Relaxed crystal structures

Zn2AuAlS4 (C2), relaxed in r2SCAN:
{"group": "I2", "cell": {"a": 5.551, "b": 5.507, "c": 10.602, "beta": 91.25}, "sites": [["Au", "2a", 0, 0.11, 0], ["Al", "2b", 0.5, 0.5113, 0], ["Zn", "4c", 0.0179, 0.4874, 0.2458], ["S", "4c", 0.2443, 0.2371, 0.3793], ["S", "4c", 0.7891, 0.7704, 0.3631]]}

Zn2AuAlS4 (R-3m), relaxed in r2SCAN:
{"group": "R-3m", "cell": {"a": 3.691, "c": 40.218}, "sites": [["Al", "3a", 0, 0, 0], ["Au", "3b", 0, 0, 0.5], ["Zn", "6c", 0, 0, 0.2446], ["S", "6c", 0, 0, 0.3024], ["S", "6c", 0, 0, 0.4427]]}

Zn2AuInS4 (R-3m), relaxed in r2SCAN:
{"group": "R-3m", "cell": {"a": 3.838, "c": 40.592}, "sites": [["In", "3a", 0, 0, 0], ["Au", "3b", 0, 0, 0.5], ["Zn", "6c", 0, 0, 0.2413], ["S", "6c", 0, 0, 0.2988], ["S", "6c", 0, 0, 0.4433]]}

Zn2AuAlSe4 (R-3m), relaxed in r2SCAN:
{"group": "R-3m", "cell": {"a": 3.897, "c": 42.251}, "sites": [["Al", "3a", 0, 0, 0], ["Au", "3b", 0, 0, 0.5], ["Zn", "6c", 0, 0, 0.2441], ["Se", "6c", 0, 0, 0.302], ["Se", "6c", 0, 0, 0.4428]]}

Zn2AuAlSe4 (I-42m), relaxed in r2SCAN:
{"group": "I-42m", "cell": {"a": 5.771, "c": 11.272}, "sites": [["Zn", "4d", 0, 0.5, 0.25], ["Au", "2a", 0, 0, 0], ["Al", "2b", 0, 0, 0.5], ["Se", "8i", 0.2347, 0.2347, 0.372]]}

AgHg2GaS4 (P42/n), relaxed in r2SCAN:
{"group": "P4_2/n", "origin": 2, "cell": {"a": 8.548, "c": 6.358}, "sites": [["Ga", "2a", 0.25, 0.25, 0.25], ["Ag", "2b", 0.25, 0.25, 0.75], ["Hg", "4c", 0, 0, 0], ["S", "8g", 0.2708, 0.0304, 0.0434]]}

AgCd2BS4 (I-42m), relaxed in r2SCAN:
{"group": "I-42m", "cell": {"a": 5.676, "c": 10.245}, "sites": [["Ag", "2a", 0, 0, 0], ["Cd", "4d", 0, 0.5, 0.25], ["B", "2b", 0, 0, 0.5], ["S", "8i", 0.2016, 0.2016, 0.3951]]}

AgZn2BSe4 (I-42m), relaxed in r2SCAN:
{"group": "I-42m", "cell": {"a": 5.726, "c": 10.223}, "sites": [["Ag", "2a", 0, 0, 0], ["Zn", "4d", 0, 0.5, 0.25], ["B", "2b", 0, 0, 0.5], ["Se", "8i", 0.209, 0.209, 0.3823]]}

AgZn2AlTe4 (Pmn21), relaxed in r2SCAN:
{"group": "Pmn2_1", "cell": {"a": 8.766, "b": 7.523, "c": 7.196}, "sites": [["Ag", "2a", 0, 0.8416, 0], ["Al", "2a", 0, 0.1761, 0.4937], ["Zn", "4b", 0.2515, 0.3345, -0.0049], ["Te", "2a", 0, 0.8412, 0.3855], ["Te", "2a", 0, 0.1869, 0.8602], ["Te", "4b", 0.2433, 0.3362, 0.3646]]}
